Relaxed structures: Fm-3m ScSb(100) on P63/mmc LaSeF(10-14)

4 cells of ScSb(100) on 1 of LaSeF(10-14), with [011] along [1-210]; the film is strained by +1.3% and +0.6% in the plane and −0.1% along its normal. The learned potential PET-MAD placed the film on the substrate, for up to three pairs of terminations. DFT then relaxed up to 6 Å on each side of the interface, with the rest of the substrate held and the rest of the film rigid, and the same atoms of each slab alone.

The interface (22 F, 22 La, 16 Sb, 16 Sc and 22 Se atoms), relaxed in r2SCAN+rVV10:
98
Lattice="4.2054 0 0 0 16.7137 0 0 0 44.8" pbc="T T F"
F 2.105 4.734 6.824
La 0.001 4.572 7.895
F 4.204 6.857 8.339
Se 4.199 1.683 8.391
Se 0.004 10.049 8.511
La 4.202 15.26 9.3
F 2.098 16.322 9.331
La 2.109 8.207 9.361
Se 2.103 4.905 10.105
Se 2.101 13.297 10.092
La 2.102 1.845 10.632
F 2.11 10.097 10.855
F 0.001 2.86 11.335
La 0.007 11.12 11.255
Se 0.001 7.976 11.872
Se 4.199 16.455 11.917
La 0 4.961 12.531
F 0.001 13.331 12.476
F 2.103 5.97 13.108
La 2.103 14.327 13.108
Se 2.103 2.85 13.703
Se 2.103 11.207 13.703
La 2.103 8.086 14.298
F 2.103 16.443 14.298
La 0 0.788 14.893
F 0 9.145 14.893
Se 0 6.024 15.488
Se 0 14.381 15.488
F 0 2.904 16.083
La 0 11.261 16.083
La 2.103 3.962 16.678
F 2.103 12.319 16.678
Se 2.103 0.842 17.273
Se 2.103 9.199 17.273
F 2.103 6.078 17.868
La 2.103 14.435 17.868
La 0 7.136 18.463
F 0 15.493 18.463
Se 0 4.016 19.058
Se 0 12.373 19.058
La 0 0.896 19.654
F 0 9.253 19.654
F 2.103 1.954 20.249
La 2.103 10.311 20.249
Se 2.103 7.191 20.844
Se 2.103 15.547 20.844
F 2.072 12.426 21.367
La 2.129 4.123 21.453
La 4.15 13.483 21.933
F 0.03 5.136 22.09
Se 0.041 2.027 22.655
Se 0.011 10.382 22.661
F 4.175 15.62 23.23
La 0.069 7.228 23.362
F 2.181 8.284 23.836
La 2.115 16.701 23.765
Se 1.909 13.541 24.202
Se 2.163 5.095 24.526
F 2.216 2.048 25.138
La 2.108 10.348 25.096
La 0.084 3.1 25.556
F 4.098 11.556 25.712
Se 0.162 8.427 26.215
Se 0.303 16.692 26.195
La 3.755 13.824 26.374
F 1.523 12.96 27.255
Sb 2.972 2.497 28.778
Sc 0.86 8.565 28.823
Sc 0.873 0.331 28.913
Sb 2.979 6.491 28.988
Sb 3.106 10.71 29.006
Sb 3.094 14.954 29.241
Sc 0.886 4.548 29.318
Sc 1.121 12.73 29.338
Sc 3.031 2.391 31.943
Sb 0.94 0.342 31.956
Sc 3.028 6.603 31.966
Sb 0.936 8.643 31.962
Sc 3.053 10.696 31.971
Sb 0.923 4.47 32.108
Sb 0.951 12.829 32.144
Sc 3.055 14.954 32.068
Sb 3.037 2.395 34.913
Sb 3.037 6.574 34.913
Sb 3.037 10.752 34.913
Sb 3.037 14.931 34.913
Sc 0.936 0.306 34.999
Sc 0.936 4.485 34.999
Sc 0.936 8.663 34.999
Sc 0.936 12.842 34.999
Sc 3.035 2.401 37.734
Sc 3.035 6.579 37.734
Sc 3.035 10.758 37.734
Sc 3.035 14.936 37.734
Sb 0.935 0.308 38.017
Sb 0.935 4.487 38.017
Sb 0.935 8.665 38.017
Sb 0.935 12.844 38.017

The slab of P63/mmc LaSeF(10-14) alone (22 F, 22 La and 22 Se atoms), relaxed in r2SCAN+rVV10:
66
Lattice="4.2054 0 0 0 16.7137 0 0 0 34.56" pbc="T T F"
F 2.105 4.734 6.834
La 0.001 4.572 7.905
Se 4.199 1.683 8.402
F 4.204 6.857 8.35
Se 0.004 10.049 8.522
La 4.202 15.26 9.31
F 2.098 16.322 9.341
La 2.109 8.207 9.372
Se 2.103 4.905 10.116
Se 2.101 13.297 10.103
La 2.102 1.845 10.643
F 2.11 10.097 10.866
F 0.001 2.86 11.346
La 0.007 11.12 11.265
Se 0.001 7.976 11.883
Se 4.199 16.455 11.928
La 0 4.961 12.542
F 0.001 13.331 12.486
F 2.103 5.97 13.118
La 2.103 14.327 13.118
Se 2.103 2.85 13.713
Se 2.103 11.207 13.713
La 2.103 8.086 14.309
F 2.103 16.443 14.309
La 0 0.788 14.904
F 0 9.145 14.904
Se 0 6.024 15.499
Se 0 14.381 15.499
F 0 2.904 16.094
La 0 11.261 16.094
La 2.103 3.962 16.689
F 2.103 12.319 16.689
Se 2.103 0.842 17.284
Se 2.103 9.199 17.284
F 2.103 6.078 17.879
La 2.103 14.435 17.879
La 0 7.136 18.474
F 0 15.493 18.474
Se 0 4.016 19.069
Se 0 12.373 19.069
La 0 0.896 19.664
F 0 9.253 19.664
F 2.103 1.954 20.259
La 2.103 10.311 20.259
Se 2.103 7.191 20.855
Se 2.103 15.547 20.855
La 2.103 4.14 21.413
F 2.103 12.446 21.429
La 0 13.461 22.015
F 0 5.106 22.096
Se 0 1.974 22.618
Se 0 10.438 22.68
F 0 15.554 23.225
La 0.001 7.29 23.34
F 2.103 8.32 23.718
La 2.102 16.591 23.895
Se 2.102 13.509 24.444
Se 2.103 5.115 24.494
La 2.104 10.253 25.141
F 2.103 2.073 25.216
La 0 3.117 25.246
Se 0.001 8.429 26.076
Se 0 0.03 26.155
F 4.203 11.582 26.185
La 4.204 13.849 26.656
F 2.102 13.662 27.725

The strained slab of Fm-3m ScSb(100) alone (16 Sb and 16 Sc atoms), relaxed in r2SCAN+rVV10:
32
Lattice="4.2054 0 0 0 16.7137 0 0 0 22.4" pbc="T T F"
Sb 3.033 2.38 6.691
Sb 3.033 6.559 6.691
Sb 3.033 10.737 6.691
Sb 3.033 14.916 6.691
Sc 0.93 0.291 6.953
Sc 0.93 4.47 6.953
Sc 0.93 8.648 6.953
Sc 0.93 12.827 6.953
Sc 3.033 2.378 9.678
Sc 3.033 6.556 9.678
Sc 3.033 10.735 9.678
Sc 3.033 14.913 9.678
Sb 0.93 0.289 9.793
Sb 0.93 4.467 9.793
Sb 0.93 8.645 9.793
Sb 0.93 12.824 9.793
Sb 3.032 2.374 12.625
Sb 3.032 6.552 12.625
Sb 3.032 10.731 12.625
Sb 3.032 14.909 12.625
Sc 0.932 0.285 12.711
Sc 0.932 4.463 12.711
Sc 0.932 8.642 12.711
Sc 0.932 12.82 12.711
Sc 3.031 2.38 15.446
Sc 3.031 6.558 15.446
Sc 3.031 10.736 15.446
Sc 3.031 14.915 15.446
Sb 0.931 0.287 15.729
Sb 0.931 4.465 15.729
Sb 0.931 8.644 15.729
Sb 0.931 12.822 15.729
